Relaxed structures from a DFT study of the perfect 60° dislocation in SiC (F-43m)

They can include metastable forms and reference structures, such as a clean host or a free molecule. Learned potentials proposed many of the starting structures, and made any amorphous part.

A clean dipole's atoms and cell (144 C and 144 Si atoms), relaxed in r2SCAN:
288
Lattice="14.6132 -15.1873 -0.7689 17.4213 15.1873 0.4487 0 0 6.1609" pbc="T T T"
C 19.047 -0.301 -0.161
C 12.369 -2.911 0.028
C 17.674 -2.847 -0.004
Si 14.068 -2.231 -0.035
Si 19.436 -2.182 -0.007
C 15.922 -12.973 0.082
Si 12.442 -12.344 0.128
Si 17.754 -12.339 0.092
C 17.865 -10.439 0.127
Si 14.317 -9.811 0.144
C 19.716 -7.901 0.144
Si 16.109 -7.276 0.125
C 16.056 -5.384 0.089
C 21.515 -5.301 0.135
Si 12.506 -4.797 0.123
Si 17.824 -4.738 0.076
C 23.323 -2.594 0.123
C 12.548 -10.462 0.18
Si 19.685 -9.824 0.155
C 14.34 -7.923 0.152
Si 10.833 -7.345 0.225
Si 21.523 -7.249 0.178
C 10.794 -5.494 0.204
Si 23.334 -4.596 0.176
Si 8.99 -2.529 0.227
C 8.582 -0.729 0.246
C 9.076 -7.941 0.329
Si 25.408 -2.095 0.327
Si 7.299 -4.938 0.439
C 25.995 -0.264 0.443
C 5.534 -5.46 0.518
C 7.304 -3.136 0.519
C 31.223 -0.334 0.461
Si 27.806 0.335 0.479
Si 4.032 -2.238 0.641
C 28.09 2.216 0.617
Si 26.502 5.405 0.736
C 4.429 -0.352 0.777
Si 1.019 0.326 0.786
Si 24.725 3.052 0.786
C 24.735 4.877 0.819
Si 6.268 0.227 0.852
C 6.763 2.106 0.914
Si 22.952 7.889 0.922
Si 23.157 0.752 1.009
C 8.705 4.641 1.024
Si 21.212 5.466 1.022
C 10.519 7.281 1.029
C 21.186 7.314 1.012
C 22.984 2.57 1.052
Si 8.713 2.673 1.054
C 14.176 4.733 1.127
C 19.489 4.771 1.087
Si 10.518 5.334 1.068
Si 15.95 5.374 1.122
C 15.923 7.266 1.097
Si 12.336 7.908 1.073
Si 17.698 7.908 1.079
C 12.387 9.822 1.072
C 17.747 9.797 1.095
Si 14.219 10.433 1.108
Si 19.522 10.445 1.066
C 19.666 12.331 1.121
C 12.52 2.181 1.184
C 17.876 2.222 1.208
Si 14.29 2.838 1.191
Si 19.594 2.889 1.152
C 14.385 12.328 1.152
Si 16.239 12.973 1.163
C 11.136 -0.415 1.324
Si 12.824 0.288 1.312
Si 18.131 0.335 1.348
C 16.405 -0.325 1.367
C 21.673 -0.222 1.379
C 14.986 -2.866 1.533
Si 16.722 -2.212 1.506
C 13.276 -12.986 1.649
Si 15.071 -12.333 1.633
C 18.764 -5.358 1.632
Si 15.141 -4.756 1.62
C 20.439 -2.788 1.577
Si 11.494 -2.298 1.562
Si 22.243 -2.048 1.59
C 15.188 -10.441 1.673
Si 11.694 -9.821 1.737
Si 16.98 -9.801 1.667
C 17.011 -7.903 1.667
C 22.429 -7.916 1.739
Si 13.454 -7.297 1.698
Si 18.802 -7.264 1.672
C 13.398 -5.412 1.668
C 24.255 -5.276 1.745
Si 20.555 -4.688 1.65
C 9.893 -3.127 1.703
C 11.706 -7.953 1.756
Si 9.932 -4.941 1.777
Si 26.109 -4.706 1.835
Si 8.191 -7.352 1.903
C 8.181 -5.523 1.942
C 26.244 -2.806 1.874
Si 28.164 -2.197 1.927
C 28.601 -0.328 2
Si 30.415 0.318 2.011
Si 25.249 0.537 1.993
Si 4.697 -4.805 2.082
Si 6.512 -2.404 2.084
C 8.476 -0.69 2.101
C 4.77 -2.941 2.153
Si 27.29 2.901 2.186
C 27.355 4.763 2.249
C 1.83 -0.325 2.325
Si 3.682 0.311 2.35
C 25.539 2.365 2.269
C 6.997 -0.569 2.352
C 4.006 2.198 2.402
Si 23.846 5.455 2.402
C 23.836 7.292 2.434
Si 5.888 2.78 2.455
C 5.966 4.703 2.477
Si 7.796 5.316 2.54
Si 9.614 7.948 2.548
C 9.731 2.094 2.648
Si 22.142 3.04 2.614
C 11.456 4.708 2.63
C 22.086 4.883 2.555
Si 18.601 5.395 2.63
C 13.236 7.266 2.624
C 18.57 7.278 2.612
Si 15.035 7.897 2.637
Si 20.322 7.935 2.564
C 15.091 9.794 2.647
C 20.353 9.8 2.589
Si 16.894 10.433 2.646
Si 10.033 0.199 2.708
C 20.484 2.273 2.699
Si 11.545 2.794 2.69
Si 16.968 2.855 2.734
C 16.85 4.744 2.667
Si 13.254 5.359 2.653
C 17.061 12.324 2.694
Si 18.877 12.981 2.684
C 15.223 2.206 2.754
C 13.748 -0.344 2.894
C 19.072 -0.296 2.922
Si 15.477 0.316 2.879
Si 20.775 0.398 2.876
C 12.374 -2.908 3.129
C 17.676 -2.844 3.075
Si 14.072 -2.231 3.057
Si 19.438 -2.177 3.073
C 15.918 -12.97 3.162
Si 12.443 -12.344 3.206
Si 17.749 -12.334 3.172
C 17.864 -10.435 3.206
Si 14.318 -9.812 3.223
Si 19.683 -9.819 3.234
C 14.341 -7.923 3.231
C 19.715 -7.899 3.224
Si 16.109 -7.276 3.205
C 16.056 -5.383 3.168
C 21.515 -5.302 3.215
Si 12.509 -4.796 3.213
Si 17.825 -4.737 3.155
C 23.327 -2.602 3.201
Si 8.969 -2.467 3.156
C 12.548 -10.461 3.258
Si 10.834 -7.349 3.32
Si 21.522 -7.249 3.258
C 10.799 -5.499 3.311
Si 23.334 -4.598 3.254
C 9.076 -7.951 3.414
Si 25.401 -2.098 3.402
Si 7.308 -4.899 3.508
C 25.993 -0.272 3.491
C 31.215 -0.333 3.542
Si 27.81 0.334 3.541
C 5.543 -5.439 3.593
C 7.304 -3.066 3.569
Si 4.053 -2.24 3.733
C 28.088 2.216 3.694
Si 26.498 5.394 3.819
C 4.518 -0.366 3.884
Si 1.006 0.328 3.865
Si 24.718 3.019 3.862
C 24.73 4.854 3.902
Si 6.457 0.192 3.977
C 6.801 2.095 4.005
Si 22.957 7.903 4
C 22.998 2.468 4.139
Si 8.733 2.678 4.144
C 8.711 4.643 4.108
Si 10.521 5.336 4.149
Si 21.208 5.481 4.095
C 10.52 7.283 4.11
C 21.188 7.328 4.088
Si 19.525 10.444 4.149
Si 19.592 2.893 4.231
C 14.173 4.729 4.208
C 19.488 4.777 4.167
Si 15.949 5.371 4.203
C 15.923 7.265 4.178
Si 12.336 7.909 4.154
Si 17.698 7.907 4.16
C 12.386 9.822 4.154
C 17.748 9.797 4.177
Si 14.218 10.433 4.189
C 14.384 12.327 4.233
C 19.677 12.33 4.208
Si 16.236 12.973 4.243
C 12.509 2.176 4.263
C 17.876 2.224 4.288
Si 14.286 2.832 4.271
C 10.994 -0.416 4.379
C 16.415 -0.325 4.444
C 21.676 -0.26 4.442
Si 12.757 0.284 4.374
Si 18.134 0.337 4.423
C 14.995 -2.868 4.614
Si 11.449 -2.286 4.638
Si 16.727 -2.212 4.587
C 13.273 -12.985 4.73
Si 15.07 -12.333 4.714
Si 16.98 -9.802 4.748
C 17.009 -7.904 4.748
C 13.405 -5.416 4.748
C 18.761 -5.361 4.713
Si 15.145 -4.757 4.701
Si 20.552 -4.694 4.731
C 20.433 -2.799 4.658
Si 22.239 -2.07 4.661
C 15.187 -10.441 4.755
Si 11.697 -9.826 4.817
C 11.712 -7.964 4.838
C 22.429 -7.914 4.819
Si 13.457 -7.3 4.778
Si 18.801 -7.266 4.753
C 24.255 -5.273 4.826
Si 9.901 -4.886 4.847
C 9.8 -3.022 4.768
Si 23.16 0.726 4.75
Si 26.109 -4.703 4.916
Si 8.191 -7.343 4.977
C 8.169 -5.508 5.014
C 26.244 -2.8 4.954
Si 28.164 -2.196 5.008
C 28.586 -0.324 5.082
Si 30.41 0.319 5.093
Si 25.343 0.504 5.058
Si 4.709 -4.8 5.167
C 4.808 -2.93 5.244
Si 6.576 -2.408 5.196
Si 27.295 2.899 5.269
C 27.357 4.76 5.331
C 1.82 -0.323 5.389
Si 3.66 0.315 5.402
C 25.545 2.357 5.351
C 4.004 2.202 5.473
Si 5.887 2.79 5.528
Si 23.847 5.462 5.476
C 23.837 7.298 5.51
C 7.17 -0.611 5.598
C 5.965 4.708 5.551
C 22.08 4.907 5.618
Si 7.796 5.319 5.619
Si 9.614 7.95 5.629
Si 20.326 7.934 5.646
C 9.734 2.076 5.735
Si 22.13 3.078 5.674
C 11.455 4.706 5.712
C 16.851 4.745 5.748
Si 13.254 5.358 5.734
Si 18.603 5.396 5.711
C 13.236 7.265 5.704
C 18.572 7.279 5.693
Si 15.035 7.897 5.717
C 15.091 9.793 5.727
C 20.361 9.803 5.672
Si 16.892 10.433 5.726
C 15.223 2.205 5.833
C 20.483 2.271 5.774
Si 11.543 2.792 5.772
Si 16.969 2.855 5.814
C 17.058 12.324 5.772
Si 18.87 12.983 5.758
Si 10.107 0.185 5.937
Si 15.473 0.315 5.946
C 13.739 -0.345 5.953
Si 20.74 0.38 5.95

A clean dipole's atoms and cell (144 C and 144 Si atoms), relaxed in r2SCAN:
288
Lattice="14.7022 -15.1281 -0.5656 17.4653 15.1281 0.6072 0 0 6.1609" pbc="T T T"
C 14.851 -14.188 0.225
C 13.337 -1.656 0.242
C 18.616 -1.576 0.201
Si 15.029 -0.97 0.174
Si 20.368 -0.904 0.192
C 16.928 -11.652 0.272
C 11.683 -11.627 0.34
Si 13.452 -11.009 0.309
Si 18.751 -11.021 0.284
C 13.524 -9.131 0.347
C 18.853 -9.128 0.327
Si 15.298 -8.502 0.326
C 15.306 -6.624 0.334
Si 17.079 -5.986 0.324
C 17.016 -4.103 0.291
Si 13.461 -3.524 0.313
Si 18.785 -3.46 0.292
Si 10.028 -8.475 0.417
Si 20.672 -8.515 0.375
C 10.014 -6.63 0.445
C 20.7 -6.604 0.372
Si 11.772 -6.022 0.388
Si 22.515 -5.969 0.437
C 11.727 -4.166 0.383
C 22.496 -4.026 0.389
C 24.26 -1.341 0.385
Si 9.971 -1.027 0.358
Si 6.484 -5.989 0.53
Si 8.265 -3.568 0.508
Si 24.322 -3.316 0.457
C 8.286 -1.727 0.546
C 6.498 -4.14 0.563
C 3.186 -1.588 0.681
Si 4.983 -0.97 0.652
Si 26.488 -0.776 0.707
C 5.366 0.906 0.746
Si 7.28 1.502 0.748
C 30.053 -1.58 0.756
Si 1.956 1.591 0.777
C 27.215 1.02 0.932
Si 28.974 1.616 0.886
C 7.673 3.371 0.91
Si 25.734 4.247 1.042
C 23.986 3.695 1.142
C 9.623 5.836 1.116
C 25.725 6.087 1.073
C 11.441 8.494 1.133
Si 24.02 1.848 1.158
Si 9.603 3.849 1.163
C 20.453 6.024 1.227
Si 11.431 6.537 1.179
Si 22.194 6.692 1.171
C 16.87 8.499 1.244
C 22.178 8.546 1.183
Si 13.261 9.129 1.203
Si 18.656 9.137 1.235
C 13.319 11.047 1.216
Si 20.499 11.659 1.239
C 13.438 3.4 1.33
C 18.81 3.485 1.328
Si 15.212 4.077 1.327
Si 20.537 4.147 1.264
C 15.105 5.966 1.259
Si 16.889 6.611 1.259
C 18.712 11.021 1.259
Si 15.162 11.655 1.264
Si 17.216 14.193 1.327
C 22.448 1.016 1.363
C 17.317 0.937 1.516
Si 13.748 1.53 1.509
Si 19.023 1.598 1.452
C 12.061 0.804 1.589
C 15.943 -1.601 1.737
Si 17.669 -0.942 1.703
Si 14.058 -13.537 1.779
C 14.287 -11.652 1.836
Si 16.078 -11.014 1.822
Si 16.101 -3.482 1.82
C 21.371 -1.526 1.801
Si 12.452 -1.049 1.771
Si 23.16 -0.773 1.796
Si 10.873 -10.951 1.899
C 21.568 -9.172 1.928
C 10.899 -9.095 1.94
C 16.173 -9.129 1.86
Si 12.662 -8.496 1.9
Si 17.966 -8.497 1.866
C 12.657 -6.634 1.917
C 17.985 -6.607 1.87
Si 14.416 -6.005 1.878
Si 19.779 -5.973 1.895
C 14.357 -4.134 1.854
C 19.729 -4.077 1.854
Si 10.843 -3.564 1.934
Si 21.524 -3.417 1.895
C 10.777 -1.717 1.892
C 23.431 -6.639 2.01
Si 9.131 -6.028 2.002
C 9.113 -4.19 2.028
C 25.26 -3.992 2.042
C 7.361 -6.6 2.052
Si 25.234 -5.961 2.077
Si 5.648 -3.512 2.122
Si 7.499 -1.088 2.118
Si 27.123 -3.421 2.181
C 5.74 -1.657 2.171
Si 2.387 -0.936 2.235
C 27.289 -1.516 2.255
Si 29.236 -0.905 2.303
C 7.809 0.713 2.27
C 2.756 0.941 2.305
Si 4.589 1.576 2.3
C 29.738 0.953 2.409
C 4.914 3.459 2.385
Si 6.784 4.048 2.444
Si 26.536 1.773 2.502
C 26.585 3.627 2.556
Si 8.707 6.53 2.612
Si 24.841 6.687 2.633
C 24.819 1.386 2.683
Si 23.117 4.258 2.7
C 23.075 6.101 2.697
Si 21.304 9.156 2.736
C 10.603 3.185 2.803
C 21.427 3.531 2.801
Si 12.443 3.966 2.832
C 12.361 5.897 2.75
C 17.797 5.993 2.804
Si 14.172 6.574 2.784
Si 19.559 6.638 2.773
C 14.164 8.485 2.756
C 19.537 8.515 2.769
Si 15.974 9.122 2.782
C 16.038 11.017 2.802
C 21.341 11.02 2.765
Si 17.852 11.653 2.808
Si 21.589 1.643 2.894
C 16.151 3.457 2.889
Si 17.902 4.11 2.859
C 18.031 13.54 2.857
C 19.914 0.963 3.013
Si 16.402 1.573 3.03
C 14.687 0.906 3.082
Si 11.025 1.247 3.091
C 14.851 -14.188 3.306
C 13.337 -1.656 3.322
C 18.616 -1.576 3.282
Si 15.029 -0.97 3.254
Si 20.368 -0.904 3.272
C 16.928 -11.652 3.353
C 11.683 -11.627 3.421
Si 13.452 -11.009 3.39
Si 18.751 -11.021 3.364
C 13.524 -9.131 3.428
C 18.853 -9.128 3.407
Si 15.298 -8.502 3.406
C 15.306 -6.624 3.415
Si 17.079 -5.986 3.405
C 17.016 -4.103 3.372
Si 13.461 -3.524 3.394
Si 18.785 -3.46 3.372
Si 9.971 -1.027 3.439
Si 10.028 -8.475 3.497
Si 20.672 -8.515 3.455
C 10.014 -6.63 3.525
C 20.7 -6.604 3.452
Si 11.772 -6.022 3.468
Si 22.515 -5.969 3.518
C 11.727 -4.166 3.463
C 22.496 -4.026 3.47
Si 24.322 -3.316 3.537
C 24.26 -1.341 3.466
Si 6.484 -5.989 3.61
C 6.498 -4.14 3.643
Si 8.265 -3.568 3.589
C 8.286 -1.727 3.627
Si 4.983 -0.97 3.732
C 3.186 -1.588 3.761
C 30.053 -1.58 3.837
Si 26.488 -0.776 3.787
C 5.366 0.906 3.826
Si 7.28 1.502 3.828
Si 1.956 1.591 3.858
C 27.215 1.02 4.012
Si 28.974 1.616 3.966
C 7.673 3.371 3.991
Si 25.734 4.247 4.122
Si 24.02 1.848 4.239
C 23.986 3.695 4.223
Si 9.603 3.849 4.243
C 9.623 5.836 4.197
C 25.725 6.087 4.153
C 11.441 8.494 4.213
Si 20.537 4.147 4.344
C 15.105 5.966 4.34
C 20.453 6.024 4.307
Si 11.431 6.537 4.26
Si 16.889 6.611 4.34
Si 22.194 6.692 4.251
C 16.87 8.499 4.324
C 22.178 8.546 4.263
Si 13.261 9.129 4.284
Si 18.656 9.137 4.316
C 13.319 11.047 4.297
C 18.712 11.021 4.339
Si 15.162 11.655 4.345
Si 20.499 11.659 4.32
C 22.448 1.016 4.443
C 13.438 3.4 4.41
C 18.81 3.485 4.409
Si 15.212 4.077 4.408
Si 17.216 14.193 4.408
Si 19.023 1.598 4.532
C 17.317 0.937 4.597
Si 13.748 1.53 4.59
C 12.061 0.804 4.67
C 15.943 -1.601 4.817
Si 17.669 -0.942 4.784
Si 14.058 -13.537 4.859
C 14.287 -11.652 4.916
Si 16.078 -11.014 4.903
C 16.173 -9.129 4.94
Si 17.966 -8.497 4.947
C 14.357 -4.134 4.935
C 19.729 -4.077 4.935
Si 16.101 -3.482 4.901
C 21.371 -1.526 4.881
Si 12.452 -1.049 4.852
Si 23.16 -0.772 4.876
Si 10.873 -10.951 4.98
C 21.568 -9.172 5.008
C 10.899 -9.095 5.02
Si 12.662 -8.496 4.98
C 12.657 -6.634 4.997
C 17.985 -6.607 4.951
Si 14.416 -6.005 4.958
Si 19.779 -5.973 4.975
Si 10.843 -3.564 5.015
Si 21.524 -3.417 4.975
C 10.777 -1.717 4.973
C 7.361 -6.6 5.133
C 23.431 -6.639 5.09
Si 9.131 -6.028 5.083
C 9.113 -4.19 5.108
C 25.26 -3.992 5.122
Si 25.234 -5.961 5.158
Si 5.648 -3.512 5.202
Si 7.499 -1.088 5.198
Si 27.123 -3.421 5.261
C 5.741 -1.657 5.251
C 27.289 -1.516 5.335
Si 2.387 -0.936 5.316
Si 29.236 -0.905 5.383
C 7.809 0.713 5.35
C 2.756 0.941 5.386
Si 4.589 1.576 5.38
C 29.738 0.953 5.489
C 4.914 3.459 5.465
Si 6.784 4.048 5.525
Si 26.536 1.773 5.583
C 26.585 3.627 5.636
Si 8.707 6.53 5.692
Si 24.841 6.687 5.713
C 24.819 1.385 5.763
Si 23.117 4.258 5.78
C 12.361 5.897 5.831
C 23.075 6.101 5.777
C 14.164 8.485 5.837
C 19.537 8.515 5.849
Si 21.304 9.156 5.817
C 21.341 11.02 5.846
C 10.603 3.185 5.883
C 21.427 3.531 5.882
Si 12.443 3.966 5.913
Si 17.902 4.11 5.94
C 17.797 5.993 5.884
Si 14.172 6.574 5.864
Si 19.559 6.638 5.853
Si 15.974 9.122 5.863
C 16.038 11.017 5.883
Si 17.852 11.653 5.888
C 18.031 13.54 5.937
Si 21.589 1.643 5.975
C 16.151 3.457 5.97
C 19.914 0.963 6.093
Si 16.402 1.573 6.111
C 14.687 0.906 6.162
Si 11.025 1.247 6.172

A clean dipole's atoms and cell (144 C and 144 Si atoms), relaxed in r2SCAN:
288
Lattice="14.6488 -15.1042 -0.6251 17.6008 15.1042 0.5204 0 0 6.1609" pbc="T T T"
C 20.654 1.02 0.008
C 15.407 -14.161 0.086
C 13.877 -1.574 0.123
Si 15.594 -0.925 0.1
C 12.243 -11.606 0.185
C 17.579 -11.639 0.169
Si 14.034 -10.982 0.174
C 14.127 -9.098 0.218
Si 15.919 -8.475 0.224
C 15.928 -6.588 0.234
Si 12.359 -5.974 0.247
C 12.297 -4.104 0.23
C 17.646 -4.073 0.222
Si 14.037 -3.457 0.195
C 19.162 -1.543 0.182
Si 10.414 -1.017 0.159
Si 20.856 -0.824 0.223
C 19.537 -9.135 0.281
C 8.845 -9.049 0.303
Si 10.608 -8.455 0.262
C 10.6 -6.595 0.288
Si 17.72 -5.963 0.256
Si 8.79 -3.532 0.316
Si 19.428 -3.421 0.253
C 8.737 -1.68 0.281
Si 21.38 -8.546 0.397
C 21.401 -6.582 0.36
Si 7.073 -6.01 0.381
Si 23.214 -5.882 0.421
C 7.064 -4.171 0.414
C 23.234 -3.885 0.384
Si 3.61 -3.516 0.518
Si 25.157 -3.316 0.496
Si 5.47 -1.079 0.512
C 3.717 -1.659 0.571
C 25.45 -1.415 0.559
Si 27.369 -0.861 0.581
C 27.798 1.006 0.643
Si 29.597 1.618 0.639
C 5.802 0.72 0.671
Si 2.593 1.58 0.705
Si 24.478 1.849 0.659
C 24.666 3.667 0.811
Si 26.419 4.207 0.767
Si 4.803 4.059 0.853
Si 22.921 6.659 0.918
Si 21.261 4.086 0.995
C 21.191 5.974 0.993
C 22.907 8.504 0.957
Si 17.638 6.618 1.14
C 12.22 8.518 1.141
C 17.621 8.492 1.117
Si 19.401 9.1 1.056
C 19.444 10.973 1.085
Si 15.959 11.646 1.147
C 8.627 3.224 1.21
C 19.514 3.502 1.218
Si 10.473 4.005 1.244
C 10.399 5.939 1.156
C 15.862 5.995 1.193
Si 12.22 6.607 1.181
Si 14.046 9.134 1.151
C 14.131 11.025 1.156
C 16.179 13.53 1.186
Si 17.991 14.167 1.164
C 14.196 3.479 1.311
Si 15.959 4.116 1.279
C 12.702 0.939 1.501
C 18.017 0.973 1.52
Si 9.031 1.287 1.497
Si 14.431 1.598 1.469
Si 19.737 1.656 1.488
Si 14.606 -13.506 1.638
Si 12.982 -0.942 1.646
C 14.887 -11.621 1.704
Si 11.412 -10.952 1.74
Si 16.711 -10.994 1.715
C 14.946 -4.083 1.744
Si 16.706 -3.448 1.742
C 11.291 -1.623 1.708
C 16.504 -1.562 1.665
Si 18.226 -0.909 1.674
C 11.478 -9.082 1.788
C 16.812 -9.101 1.763
Si 13.25 -8.468 1.766
Si 18.633 -8.488 1.81
C 13.251 -6.593 1.782
C 18.652 -6.579 1.811
Si 9.713 -5.989 1.841
Si 15.02 -5.965 1.77
C 9.672 -4.132 1.843
C 20.422 -3.999 1.825
Si 11.405 -3.492 1.772
Si 7.934 -0.992 1.828
C 7.956 -6.603 1.901
Si 20.468 -5.935 1.871
Si 22.246 -3.268 1.889
C 21.911 -1.325 1.853
C 24.129 -6.557 1.988
C 4.455 -4.143 2.037
C 26.04 -4.012 2.042
Si 6.219 -3.555 1.976
C 6.255 -1.713 2.021
Si 27.914 -3.425 2.072
C 28.179 -1.539 2.111
Si 2.969 -0.97 2.134
Si 30.021 -0.916 2.109
Si 24.78 -0.602 2.134
C 22.942 -0.318 2.178
C 3.366 0.909 2.231
C 30.395 0.961 2.167
C 25.278 1.182 2.189
Si 5.286 1.514 2.23
Si 27.046 1.709 2.197
C 27.248 3.562 2.287
C 5.693 3.385 2.398
Si 23.806 4.24 2.379
C 23.798 6.078 2.433
Si 25.568 6.658 2.383
C 22.137 3.449 2.483
Si 22.036 9.108 2.518
C 7.652 5.87 2.605
Si 20.302 6.6 2.561
C 20.277 8.472 2.576
Si 18.606 11.624 2.642
Si 7.626 3.881 2.652
C 13.154 5.991 2.739
C 18.534 5.995 2.674
Si 9.464 6.581 2.665
Si 14.951 6.619 2.727
C 14.941 8.504 2.693
Si 16.741 9.122 2.665
Si 11.315 9.174 2.668
C 16.81 11.004 2.678
C 18.78 13.509 2.689
Si 22.404 1.486 2.847
C 11.469 3.436 2.825
C 16.876 3.486 2.836
Si 13.253 4.103 2.824
Si 18.619 4.127 2.756
C 15.36 0.96 3.043
Si 11.759 1.563 3.006
Si 17.091 1.611 3.018
C 10.064 0.841 3.074
C 20.632 1.019 3.102
C 15.406 -14.161 3.166
C 17.578 -11.639 3.249
C 13.879 -1.573 3.204
Si 10.413 -1.017 3.24
Si 15.598 -0.925 3.18
C 12.243 -11.606 3.266
Si 14.034 -10.982 3.255
C 14.126 -9.099 3.299
Si 10.611 -8.451 3.343
Si 15.919 -8.475 3.304
C 15.927 -6.589 3.314
Si 12.36 -5.973 3.328
Si 17.718 -5.964 3.336
C 12.298 -4.103 3.311
C 17.643 -4.075 3.302
Si 14.038 -3.456 3.276
Si 19.423 -3.42 3.332
C 19.132 -1.545 3.253
Si 20.818 -0.837 3.306
C 19.537 -9.134 3.361
C 8.85 -9.041 3.383
C 10.602 -6.592 3.368
C 21.402 -6.581 3.441
Si 8.79 -3.532 3.396
C 8.737 -1.681 3.361
Si 21.381 -8.546 3.477
Si 7.074 -6.01 3.462
Si 23.218 -5.881 3.502
C 7.064 -4.171 3.494
C 23.243 -3.883 3.466
Si 3.611 -3.516 3.598
Si 25.174 -3.319 3.578
C 25.518 -1.432 3.642
Si 5.47 -1.079 3.593
C 3.718 -1.659 3.651
Si 27.389 -0.869 3.664
C 27.802 1.003 3.724
Si 29.598 1.617 3.719
Si 24.496 1.887 3.747
C 5.803 0.72 3.751
Si 2.593 1.58 3.785
Si 26.427 4.218 3.848
C 24.68 3.692 3.893
Si 4.803 4.059 3.933
Si 22.922 6.658 3.997
C 22.907 8.504 4.037
Si 21.257 4.093 4.067
C 21.19 5.977 4.075
Si 19.401 9.1 4.136
C 10.398 5.94 4.236
Si 17.639 6.618 4.22
C 12.219 8.52 4.222
C 17.621 8.492 4.197
Si 14.045 9.135 4.231
C 14.128 11.027 4.237
C 19.444 10.973 4.165
Si 15.957 11.647 4.227
Si 17.989 14.167 4.244
C 8.627 3.224 4.291
C 19.512 3.505 4.301
Si 10.473 4.006 4.325
C 15.863 5.994 4.273
Si 12.22 6.608 4.262
C 16.173 13.531 4.266
C 14.197 3.479 4.391
Si 15.96 4.115 4.36
Si 14.432 1.598 4.549
C 12.703 0.939 4.581
C 18.007 0.973 4.605
Si 9.031 1.287 4.577
Si 19.718 1.657 4.57
Si 14.606 -13.506 4.719
Si 12.982 -0.942 4.726
C 14.887 -11.621 4.784
Si 11.411 -10.954 4.821
Si 16.711 -10.995 4.796
C 16.812 -9.102 4.844
Si 13.25 -8.469 4.847
C 14.947 -4.083 4.825
Si 16.706 -3.449 4.824
C 11.291 -1.623 4.788
C 16.506 -1.563 4.752
Si 18.228 -0.908 4.759
C 11.478 -9.083 4.869
Si 18.632 -8.489 4.89
C 13.251 -6.593 4.863
C 18.65 -6.583 4.891
Si 9.714 -5.988 4.922
Si 15.021 -5.966 4.851
C 9.672 -4.132 4.924
C 20.414 -4.009 4.903
Si 11.405 -3.492 4.852
C 21.866 -1.363 4.887
Si 7.934 -0.992 4.908
C 22.919 -0.331 4.914
C 7.956 -6.602 4.982
Si 20.463 -5.939 4.951
Si 22.231 -3.281 4.96
C 24.129 -6.557 5.07
C 4.455 -4.143 5.117
C 26.04 -4.012 5.129
Si 6.219 -3.555 5.057
C 6.255 -1.713 5.101
Si 27.914 -3.425 5.156
C 28.18 -1.539 5.201
Si 2.969 -0.97 5.213
Si 30.021 -0.916 5.195
Si 24.761 -0.606 5.155
C 30.395 0.961 5.249
C 3.366 0.909 5.311
C 25.276 1.175 5.262
Si 5.286 1.514 5.311
Si 27.043 1.705 5.275
C 27.247 3.56 5.367
C 5.693 3.385 5.479
Si 23.813 4.246 5.46
C 23.798 6.081 5.515
Si 25.569 6.659 5.464
C 22.141 3.458 5.558
Si 20.301 6.6 5.643
Si 22.036 9.108 5.599
Si 7.626 3.881 5.732
C 7.652 5.871 5.685
Si 9.464 6.581 5.746
C 20.277 8.473 5.657
Si 16.741 9.122 5.745
Si 18.606 11.624 5.722
Si 22.396 1.505 5.782
Si 18.618 4.128 5.838
C 13.154 5.991 5.819
C 18.533 5.997 5.755
Si 14.951 6.619 5.807
C 14.941 8.504 5.773
Si 11.315 9.174 5.751
C 16.81 11.004 5.757
C 18.78 13.509 5.769
C 11.469 3.436 5.905
C 16.875 3.487 5.917
Si 13.253 4.103 5.904
C 15.358 0.96 6.125
Si 11.759 1.563 6.087
Si 17.088 1.611 6.102
C 10.064 0.841 6.154
